Relaxed structures from a DFT study of SiN(C(CH3)(NCH3))(CH3) adsorbed on Cu(111)

They can include metastable forms and reference structures, such as a clean host or a free molecule. Learned potentials proposed many of the starting structures, and made any amorphous part.

A slab (C4Cu64H9N2Si), relaxed in rev-vdW-DF2 with the first 32 atoms held:
80
Lattice="10.2041 0 0 -5.102 8.837 0 0 0 27.5" pbc="T T F"
Cu 1.276 0.736 6
Cu 3.826 0.736 6
Cu 6.378 0.736 6
Cu 8.929 0.736 6
Cu 0 2.946 6
Cu 2.551 2.946 6
Cu 5.102 2.946 6
Cu 7.653 2.946 6
Cu -1.276 5.155 6
Cu 1.275 5.155 6
Cu 3.826 5.155 6
Cu 6.378 5.155 6
Cu -2.551 7.364 6
Cu 0 7.364 6
Cu 2.551 7.364 6
Cu 5.102 7.364 6
Cu 0 0 8.083
Cu 2.551 0 8.083
Cu 5.102 0 8.083
Cu 7.653 0 8.083
Cu -1.276 2.209 8.083
Cu 1.275 2.209 8.083
Cu 3.826 2.209 8.083
Cu 6.378 2.209 8.083
Cu -2.551 4.418 8.083
Cu 0 4.418 8.083
Cu 2.551 4.418 8.083
Cu 5.102 4.418 8.083
Cu -3.827 6.628 8.083
Cu -1.276 6.628 8.083
Cu 1.276 6.628 8.083
Cu 3.826 6.628 8.083
Cu 5.065 1.493 10.147
Cu 7.618 1.5 10.135
Cu -1.318 3.7 10.131
Cu 1.271 3.723 10.104
Cu -2.586 5.914 10.148
Cu 2.528 5.905 10.14
Cu -1.319 8.126 10.148
Cu 3.789 8.087 10.108
Cu -0.03 1.49 10.202
Cu 2.475 1.487 10.198
Cu 3.804 3.694 10.151
Cu 6.368 3.688 10.181
Cu -0.033 5.906 10.159
Cu 5.081 5.907 10.151
Cu 1.246 8.123 10.158
Cu -3.876 8.159 10.198
Cu 8.781 0.577 12.126
Cu 0.063 3.157 12.115
Cu 3.756 0.774 12.191
Cu 6.294 0.756 12.226
Cu 2.533 2.991 12.219
Cu 5.064 2.968 12.227
Cu -1.334 5.219 12.228
Cu 1.261 5.237 12.212
Cu 3.796 5.174 12.218
Cu 6.339 5.179 12.227
Cu 2.473 7.338 12.212
Cu -2.619 7.409 12.193
Cu -0.068 7.404 12.209
Cu 5.056 7.359 12.22
Cu 7.62 2.967 12.331
Cu 1.085 0.849 12.774
Si -0.945 2.026 13.715
H -1.901 8.528 14.376
N 1.413 0.693 14.826
C -2.487 8.822 15.261
N -0.51 1.844 15.423
C 0.636 1.175 15.767
H -2.73 7.897 15.814
H 3.266 0.616 15.892
H 8.007 2.977 15.883
C -1.386 2.463 16.419
H -0.853 3.214 17.021
H 8.358 1.716 17.084
C 0.977 1.017 17.226
H 1.895 1.577 17.462
H -3.923 8.798 17.454
H 0.182 1.367 17.888

A slab (C4Cu64H9N2Si), relaxed in rev-vdW-DF2 with the first 32 atoms held:
80
Lattice="10.2041 0 0 -5.102 8.837 0 0 0 27.5" pbc="T T F"
Cu 1.276 0.736 6
Cu 3.826 0.736 6
Cu 6.378 0.736 6
Cu 8.929 0.736 6
Cu 0 2.946 6
Cu 2.551 2.946 6
Cu 5.102 2.946 6
Cu 7.653 2.946 6
Cu -1.276 5.155 6
Cu 1.275 5.155 6
Cu 3.826 5.155 6
Cu 6.378 5.155 6
Cu -2.551 7.364 6
Cu 0 7.364 6
Cu 2.551 7.364 6
Cu 5.102 7.364 6
Cu 0 0 8.083
Cu 2.551 0 8.083
Cu 5.102 0 8.083
Cu 7.653 0 8.083
Cu -1.276 2.209 8.083
Cu 1.275 2.209 8.083
Cu 3.826 2.209 8.083
Cu 6.378 2.209 8.083
Cu -2.551 4.418 8.083
Cu 0 4.418 8.083
Cu 2.551 4.418 8.083
Cu 5.102 4.418 8.083
Cu -3.827 6.628 8.083
Cu -1.276 6.628 8.083
Cu 1.276 6.628 8.083
Cu 3.826 6.628 8.083
Cu 7.617 1.503 10.146
Cu 3.794 3.686 10.148
Cu -2.575 5.897 10.141
Cu -0.041 5.899 10.136
Cu -3.884 8.131 10.104
Cu 1.269 8.133 10.105
Cu 3.792 8.132 10.143
Cu -0.033 1.505 10.151
Cu 2.546 1.454 10.204
Cu 5.047 1.46 10.2
Cu -1.314 3.724 10.183
Cu 1.243 3.693 10.151
Cu 6.342 3.694 10.153
Cu 2.511 5.907 10.154
Cu 5.077 5.91 10.155
Cu -1.307 8.126 10.192
Cu -2.787 7.403 12.116
Cu 0.148 7.401 12.114
Cu 1.202 0.776 12.222
Cu 6.368 0.773 12.223
Cu 8.884 0.776 12.226
Cu 2.517 2.936 12.195
Cu 5.051 2.938 12.186
Cu -0.043 2.976 12.228
Cu 7.608 2.971 12.223
Cu 1.254 5.149 12.227
Cu 6.313 5.148 12.223
Cu 3.786 5.155 12.211
Cu 2.563 7.385 12.215
Cu 5.004 7.388 12.216
Cu -1.326 5.183 12.338
Cu 3.794 0.599 12.794
Si -1.322 7.068 13.731
H 4.001 3.005 14.401
N 3.827 0.96 14.837
C 3.869 2.354 15.277
N -1.334 7.553 15.435
C 3.784 0.045 15.776
H 2.929 2.658 15.772
H -1.364 5.525 15.914
H 4.711 2.548 15.965
C -1.382 6.49 16.441
H -2.308 6.529 17.036
H -0.511 6.522 17.113
C 3.754 0.422 17.234
H 2.946 1.144 17.42
H 4.696 0.917 17.517
H -1.494 8.4 17.894

A slab (C4Cu64H9N2Si), relaxed in rev-vdW-DF2 with the first 32 atoms held:
80
Lattice="10.2041 0 0 -5.102 8.837 0 0 0 27.5" pbc="T T F"
Cu 1.276 0.736 6
Cu 3.826 0.736 6
Cu 6.378 0.736 6
Cu 8.929 0.736 6
Cu 0 2.946 6
Cu 2.551 2.946 6
Cu 5.102 2.946 6
Cu 7.653 2.946 6
Cu -1.276 5.155 6
Cu 1.275 5.155 6
Cu 3.826 5.155 6
Cu 6.378 5.155 6
Cu -2.551 7.364 6
Cu 0 7.364 6
Cu 2.551 7.364 6
Cu 5.102 7.364 6
Cu 0 0 8.083
Cu 2.551 0 8.083
Cu 5.102 0 8.083
Cu 7.653 0 8.083
Cu -1.276 2.209 8.083
Cu 1.275 2.209 8.083
Cu 3.826 2.209 8.083
Cu 6.378 2.209 8.083
Cu -2.551 4.418 8.083
Cu 0 4.418 8.083
Cu 2.551 4.418 8.083
Cu 5.102 4.418 8.083
Cu -3.827 6.628 8.083
Cu -1.276 6.628 8.083
Cu 1.276 6.628 8.083
Cu 3.826 6.628 8.083
Cu -0.034 1.503 10.146
Cu 6.345 3.686 10.149
Cu -0.024 5.899 10.144
Cu 2.51 5.897 10.133
Cu -3.859 8.132 10.143
Cu -1.33 8.13 10.107
Cu 3.823 8.134 10.102
Cu 2.519 1.504 10.151
Cu 5.098 1.455 10.205
Cu 7.599 1.46 10.199
Cu -1.31 3.694 10.152
Cu 1.238 3.725 10.183
Cu 3.795 3.692 10.152
Cu -2.575 5.91 10.155
Cu 5.062 5.907 10.154
Cu 1.244 8.126 10.191
Cu -0.232 7.407 12.127
Cu 2.701 7.398 12.103
Cu 1.233 0.776 12.226
Cu 3.756 0.778 12.224
Cu 8.921 0.772 12.222
Cu 5.069 2.935 12.197
Cu 7.604 2.938 12.186
Cu -0.043 2.971 12.223
Cu 2.51 2.976 12.228
Cu -1.339 5.148 12.221
Cu 3.806 5.149 12.228
Cu 6.337 5.155 12.211
Cu -2.647 7.388 12.216
Cu 5.115 7.385 12.215
Cu 1.23 5.183 12.338
Cu 6.351 0.598 12.798
Si 1.242 7.068 13.732
H 6.54 3.007 14.398
N 6.457 0.958 14.84
C 6.501 2.352 15.28
N 1.359 7.549 15.434
C 6.495 0.04 15.776
H 5.6 2.631 15.855
H 7.394 2.566 15.893
H 1.475 5.521 15.901
C 1.47 6.484 16.433
H 2.408 6.557 17.004
H 0.615 6.479 17.127
C 6.585 0.411 17.233
H 7.562 0.873 17.446
H 5.817 1.157 17.482
H 1.358 8.389 17.898

A slab (C4Cu64H9N2Si), relaxed in rev-vdW-DF2 with the first 32 atoms held:
80
Lattice="10.2041 0 0 -5.102 8.837 0 0 0 27.5" pbc="T T F"
Cu 1.276 0.736 6
Cu 3.826 0.736 6
Cu 6.378 0.736 6
Cu 8.929 0.736 6
Cu 0 2.946 6
Cu 2.551 2.946 6
Cu 5.102 2.946 6
Cu 7.653 2.946 6
Cu -1.276 5.155 6
Cu 1.275 5.155 6
Cu 3.826 5.155 6
Cu 6.378 5.155 6
Cu -2.551 7.364 6
Cu 0 7.364 6
Cu 2.551 7.364 6
Cu 5.102 7.364 6
Cu 0 0 8.083
Cu 2.551 0 8.083
Cu 5.102 0 8.083
Cu 7.653 0 8.083
Cu -1.276 2.209 8.083
Cu 1.275 2.209 8.083
Cu 3.826 2.209 8.083
Cu 6.378 2.209 8.083
Cu -2.551 4.418 8.083
Cu 0 4.418 8.083
Cu 2.551 4.418 8.083
Cu 5.102 4.418 8.083
Cu -3.827 6.628 8.083
Cu -1.276 6.628 8.083
Cu 1.276 6.628 8.083
Cu 3.826 6.628 8.083
Cu 7.614 1.494 10.144
Cu -1.31 3.704 10.149
Cu 1.24 3.701 10.148
Cu 3.794 3.7 10.141
Cu 6.346 3.695 10.146
Cu -0.036 5.91 10.145
Cu 2.514 5.909 10.145
Cu 1.238 8.118 10.146
Cu -0.037 1.491 10.16
Cu 2.527 1.49 10.161
Cu 5.077 1.495 10.153
Cu -2.587 5.909 10.164
Cu 5.073 5.903 10.158
Cu -3.858 8.12 10.158
Cu -1.307 8.124 10.165
Cu 3.79 8.124 10.158
Cu 6.345 0.668 12.224
Cu 1.237 0.757 12.224
Cu 3.791 0.762 12.248
Cu 8.889 0.76 12.237
Cu -0.028 2.971 12.219
Cu 2.488 2.974 12.218
Cu 4.986 3.029 12.218
Cu 7.668 3.005 12.219
Cu -1.307 5.191 12.223
Cu 1.229 5.177 12.221
Cu 3.766 5.198 12.217
Cu 6.337 5.179 12.245
Cu -2.596 7.39 12.226
Cu -0.05 7.364 12.219
Cu 2.517 7.364 12.212
Cu 5.065 7.387 12.223
Si 6.294 2.216 13.868
H 1.704 8.596 15.22
H 5.284 4.218 15.306
H 8.397 0.503 15.431
N 6.277 2.384 15.59
C 7.462 0.248 15.957
C 5.666 3.609 16.138
C 6.82 1.484 16.529
H 6.411 4.18 16.708
H 2.597 8.36 16.743
H 4.841 3.347 16.814
N 6.729 1.805 17.765
H 8.37 0.803 18.683
C 7.279 0.934 18.787
H 1.717 8.766 18.779
H 7.088 1.378 19.771

A slab (C4Cu64H9N2Si), relaxed in rev-vdW-DF2 with the first 32 atoms held:
80
Lattice="10.2041 0 0 -5.102 8.837 0 0 0 27.5" pbc="T T F"
Cu 1.276 0.736 6
Cu 3.826 0.736 6
Cu 6.378 0.736 6
Cu 8.929 0.736 6
Cu 0 2.946 6
Cu 2.551 2.946 6
Cu 5.102 2.946 6
Cu 7.653 2.946 6
Cu -1.276 5.155 6
Cu 1.275 5.155 6
Cu 3.826 5.155 6
Cu 6.378 5.155 6
Cu -2.551 7.364 6
Cu 0 7.364 6
Cu 2.551 7.364 6
Cu 5.102 7.364 6
Cu 0 0 8.083
Cu 2.551 0 8.083
Cu 5.102 0 8.083
Cu 7.653 0 8.083
Cu -1.276 2.209 8.083
Cu 1.275 2.209 8.083
Cu 3.826 2.209 8.083
Cu 6.378 2.209 8.083
Cu -2.551 4.418 8.083
Cu 0 4.418 8.083
Cu 2.551 4.418 8.083
Cu 5.102 4.418 8.083
Cu -3.827 6.628 8.083
Cu -1.276 6.628 8.083
Cu 1.276 6.628 8.083
Cu 3.826 6.628 8.083
Cu -0.029 1.498 10.141
Cu 2.515 1.496 10.139
Cu 5.06 1.48 10.128
Cu 7.612 1.494 10.133
Cu 6.342 3.703 10.136
Cu -2.583 5.918 10.13
Cu -0.032 5.913 10.135
Cu -1.32 8.12 10.142
Cu 1.243 8.113 10.139
Cu -1.304 3.707 10.15
Cu 1.248 3.711 10.168
Cu 3.787 3.711 10.164
Cu 2.537 5.899 10.175
Cu 5.058 5.927 10.197
Cu -3.891 8.102 10.181
Cu 3.805 8.106 10.183
Cu 3.781 0.749 12.212
Cu 1.229 0.767 12.168
Cu 6.336 0.758 12.208
Cu 8.868 0.795 12.162
Cu 5.089 2.92 12.157
Cu -0.054 2.977 12.212
Cu 7.616 2.97 12.212
Cu -1.327 5.188 12.202
Cu 6.383 5.17 12.168
Cu 1.178 5.268 12.225
Cu -2.595 7.389 12.207
Cu -0.071 7.42 12.218
Cu 2.465 7.407 12.199
Cu 2.526 2.911 12.262
Cu 3.847 5.147 12.282
Cu 5.041 7.393 12.404
Si 2.258 4.41 14.019
N 4.581 7.399 14.424
N 3.935 5.143 14.45
H 0.377 0.446 14.599
H 4.758 3.211 14.689
H 5.906 4.547 14.994
H 8.874 0.407 15.092
C 4.867 4.209 15.137
C 4.024 6.425 15.062
C 4.722 8.682 15.12
H 4.646 4.136 16.217
H 5.03 8.551 16.169
C 3.468 6.56 16.457
H 2.76 7.402 16.494
H 2.942 5.646 16.755
H 4.26 6.77 17.193
